Relaxed structures: P-421m BaSe3(100) on Pmn21 Ag3PS4(010)

3 cells of BaSe3(100) on 2 of Ag3PS4(010), with [010] along [100]; the film is strained by +3.4% and +2.3% in the plane and −2.5% along its normal. The learned potential PET-MAD placed the film on the substrate, for up to three pairs of terminations. DFT then relaxed up to 6 Å on each side of the interface, with the rest of the substrate held and the rest of the film rigid, and the same atoms of each slab alone.

The interface (48 Ag, 21 Ba, 16 P, 64 S and 63 Se atoms), relaxed in r2SCAN+rVV10:
212
Lattice="0 7.5571 0 -12.9774 0 0 0 0 64.8" pbc="T T F"
S -6.92 2.116 6.739
S -0.432 2.116 6.739
S -6.921 5.45 6.746
S -0.432 5.45 6.746
Ag -9.123 1.743 7.717
Ag -2.635 1.743 7.717
Ag -9.127 5.804 7.728
Ag -2.638 5.804 7.728
P -12.803 3.782 7.781
S -10.75 3.775 7.781
P -6.315 3.782 7.781
S -4.261 3.775 7.781
Ag -6.659 0.006 8.2
Ag -0.17 0.006 8.2
S -10.489 0 8.79
S -4 0 8.79
S -7.201 3.778 9.675
S -0.712 3.778 9.675
Ag -9.858 3.776 10.176
Ag -3.369 3.776 10.176
P -9.559 0 10.636
P -3.07 0 10.636
S -7.51 7.554 10.614
S -1.022 7.554 10.614
Ag -12.65 2.185 11.287
Ag -6.161 2.185 11.287
Ag -12.65 5.371 11.288
Ag -6.161 5.371 11.288
S -10.201 1.675 11.645
S -3.712 1.675 11.645
S -10.201 5.882 11.645
S -3.712 5.882 11.645
S -6.957 2.103 13.774
S -0.468 2.103 13.774
S -6.957 5.454 13.774
S -0.468 5.454 13.774
Ag -9.396 1.687 14.092
Ag -2.907 1.687 14.092
Ag -9.396 5.87 14.092
Ag -2.907 5.87 14.092
P -12.811 3.778 14.798
S -10.771 3.778 14.816
P -6.322 3.778 14.798
S -4.282 3.778 14.816
Ag -6.51 0 15.134
Ag -0.021 0 15.134
S -10.432 0 15.614
S -3.943 0 15.614
S -7.188 3.778 16.66
S -0.699 3.778 16.66
Ag -9.754 3.778 17.14
Ag -3.265 3.778 17.14
P -9.566 0 17.475
S -7.527 0 17.458
P -3.078 0 17.475
S -1.038 0 17.458
Ag -12.64 2.092 18.182
Ag -6.152 2.092 18.182
Ag -12.64 5.465 18.182
Ag -6.152 5.465 18.182
S -10.201 1.675 18.5
S -3.712 1.675 18.5
S -10.201 5.882 18.5
S -3.712 5.882 18.5
S -6.957 2.103 20.628
S -0.468 2.103 20.628
S -6.957 5.454 20.628
S -0.468 5.454 20.628
Ag -9.396 1.687 20.946
Ag -2.907 1.687 20.946
Ag -9.396 5.87 20.946
Ag -2.907 5.87 20.946
P -12.811 3.778 21.653
S -10.771 3.778 21.67
P -6.322 3.778 21.653
S -4.282 3.778 21.67
Ag -6.51 0 21.989
Ag -0.021 0 21.989
S -10.432 0 22.468
S -3.943 0 22.468
S -7.188 3.778 23.515
S -0.699 3.778 23.515
Ag -9.754 3.778 23.994
Ag -3.265 3.778 23.994
P -9.566 0 24.33
S -7.527 0 24.313
P -3.078 0 24.33
S -1.038 0 24.313
Ag -12.64 2.092 25.036
Ag -6.152 2.092 25.036
Ag -12.64 5.465 25.036
Ag -6.152 5.465 25.036
S -10.201 1.675 25.355
S -3.712 1.675 25.355
S -10.201 5.882 25.355
S -3.712 5.882 25.355
S -6.957 2.103 27.483
S -0.468 2.103 27.483
S -6.957 5.454 27.483
S -0.468 5.454 27.483
Ag -2.928 1.714 27.813
Ag -9.412 1.768 27.795
Ag -9.405 5.93 27.832
Ag -2.929 5.886 27.819
P -12.835 3.779 28.506
P -6.352 3.774 28.525
S -10.787 3.827 28.585
S -4.302 3.795 28.621
Ag -0.018 7.548 28.857
Ag -6.604 7.541 29.002
S -3.953 0.026 29.354
S -10.401 0.094 29.36
S -0.841 3.767 30.297
S -7.281 3.754 30.36
Ag -3.444 3.562 31.022
Ag -9.895 3.743 30.963
S -1.003 0.039 31.211
P -3.066 7.535 31.216
P -9.661 0.099 31.28
S -7.572 0.134 31.417
Ag -6.093 5.633 31.528
Ag -12.548 2.177 31.717
Ag -12.764 5.436 31.873
Ag -6.066 2.275 32.059
S -3.69 5.825 32.199
S -10.387 5.963 32.206
S -3.675 1.499 32.441
S -10.256 1.686 32.417
Se -1.06 4.311 33.902
Se -5.849 4.038 34.134
Se -9.185 4.347 34.136
Se -12.521 2.9 35.133
Se -4.044 3.038 35.332
Ba -11.697 6.452 35.322
Ba -3.105 6.619 35.331
Se -8.095 2.683 35.497
Ba -7.475 6.749 35.502
Se -0.857 1.396 36.446
Se -9.736 1.325 36.608
Se -5.082 1.347 36.653
Se -1.052 5.151 37.448
Se -9.713 5.141 37.504
Se -5.329 5.171 37.471
Ba -11.826 2.773 38.808
Ba -7.52 2.766 38.812
Se -2.353 6.601 38.837
Ba -3.142 2.823 38.867
Se -11.025 6.576 38.899
Se -6.681 6.584 38.87
Se -9.696 0.483 40.211
Se -5.37 0.483 40.211
Se -1.044 0.483 40.211
Se -9.566 4.26 41.024
Se -5.24 4.26 41.024
Se -0.915 4.26 41.024
Se -12.598 2.811 42.397
Se -8.273 2.811 42.397
Se -3.947 2.811 42.397
Ba -11.785 6.59 42.403
Ba -7.459 6.59 42.403
Ba -3.133 6.59 42.403
Se -9.562 1.364 43.775
Se -5.236 1.364 43.775
Se -0.911 1.364 43.775
Se -9.7 5.142 44.592
Se -5.374 5.142 44.592
Se -1.048 5.142 44.592
Ba -11.799 2.812 45.962
Ba -7.473 2.812 45.962
Ba -3.147 2.812 45.962
Se -10.993 6.589 45.968
Se -6.668 6.589 45.968
Se -2.342 6.589 45.968
Se -9.696 0.483 47.336
Se -5.37 0.483 47.336
Se -1.044 0.483 47.336
Se -9.566 4.26 48.149
Se -5.24 4.26 48.149
Se -0.915 4.26 48.149
Se -12.598 2.811 49.522
Se -8.273 2.811 49.522
Se -3.947 2.811 49.522
Ba -11.785 6.59 49.528
Ba -7.459 6.59 49.528
Ba -3.133 6.59 49.528
Se -9.562 1.364 50.9
Se -5.236 1.364 50.9
Se -0.911 1.364 50.9
Se -9.7 5.142 51.717
Se -5.374 5.142 51.717
Se -1.048 5.142 51.717
Se -11.024 6.619 53.017
Se -6.699 6.619 53.017
Se -2.373 6.619 53.017
Ba -11.831 2.876 53.12
Ba -7.505 2.876 53.12
Ba -3.18 2.876 53.12
Se -9.709 0.537 54.372
Se -5.384 0.537 54.372
Se -1.058 0.537 54.372
Se -9.601 4.148 55.483
Se -5.275 4.148 55.483
Se -0.949 4.148 55.483
Ba -11.833 6.704 56.394
Ba -7.507 6.704 56.394
Ba -3.182 6.704 56.394
Se -12.657 2.557 56.803
Se -8.331 2.557 56.803
Se -4.005 2.557 56.803
Se -9.638 1.064 58.073
Se -5.312 1.064 58.073
Se -0.986 1.064 58.073

The strained slab of P-421m BaSe3(100) alone (21 Ba and 63 Se atoms), relaxed in r2SCAN+rVV10:
84
Lattice="0 7.5571 0 -12.9774 0 0 0 0 38.4" pbc="T T F"
Se -9.64 4.572 7.112
Se -5.313 4.572 7.112
Se -0.988 4.571 7.112
Se -12.627 3.082 8.353
Se -8.302 3.082 8.353
Se -3.976 3.082 8.353
Ba -11.836 6.513 8.765
Ba -7.51 6.513 8.765
Ba -3.184 6.513 8.765
Se -9.594 1.508 9.683
Se -5.268 1.509 9.683
Se -0.942 1.509 9.683
Se -9.73 5.128 10.791
Se -5.404 5.128 10.79
Se -1.078 5.128 10.791
Ba -11.843 2.768 12.028
Ba -7.517 2.768 12.028
Ba -3.192 2.768 12.028
Se -11.039 6.594 12.15
Se -6.713 6.594 12.15
Se -2.388 6.594 12.15
Se -9.697 0.495 13.45
Se -5.371 0.495 13.45
Se -1.045 0.495 13.45
Se -9.567 4.273 14.263
Se -5.241 4.273 14.263
Se -0.915 4.273 14.263
Se -12.599 2.824 15.636
Se -8.273 2.824 15.636
Se -3.947 2.824 15.636
Ba -11.785 6.603 15.641
Ba -7.459 6.603 15.641
Ba -3.134 6.603 15.641
Se -9.563 1.377 17.013
Se -5.237 1.377 17.013
Se -0.911 1.377 17.013
Se -9.7 5.155 17.831
Se -5.375 5.155 17.831
Se -1.049 5.155 17.831
Ba -11.8 2.825 19.201
Ba -7.474 2.825 19.201
Ba -3.148 2.825 19.201
Se -10.994 6.601 19.206
Se -6.668 6.601 19.206
Se -2.342 6.601 19.206
Se -9.697 0.495 20.575
Se -5.371 0.495 20.575
Se -1.045 0.495 20.575
Se -9.567 4.273 21.388
Se -5.241 4.273 21.388
Se -0.915 4.273 21.388
Se -12.599 2.824 22.761
Se -8.273 2.824 22.761
Se -3.947 2.824 22.761
Ba -11.785 6.603 22.766
Ba -7.459 6.603 22.766
Ba -3.134 6.603 22.766
Se -9.563 1.377 24.138
Se -5.237 1.377 24.138
Se -0.911 1.377 24.138
Se -9.7 5.155 24.956
Se -5.375 5.155 24.956
Se -1.049 5.155 24.956
Se -11.025 6.631 26.256
Se -6.699 6.631 26.256
Se -2.373 6.631 26.256
Ba -11.832 2.889 26.358
Ba -7.506 2.889 26.358
Ba -3.18 2.889 26.358
Se -9.71 0.55 27.611
Se -5.384 0.55 27.611
Se -1.058 0.55 27.611
Se -9.601 4.161 28.721
Se -5.275 4.161 28.721
Se -0.95 4.161 28.721
Ba -11.834 6.717 29.633
Ba -7.508 6.717 29.633
Ba -3.182 6.717 29.633
Se -12.657 2.569 30.042
Se -8.332 2.569 30.042
Se -4.006 2.569 30.042
Se -9.638 1.077 31.311
Se -5.313 1.077 31.311
Se -0.987 1.077 31.311
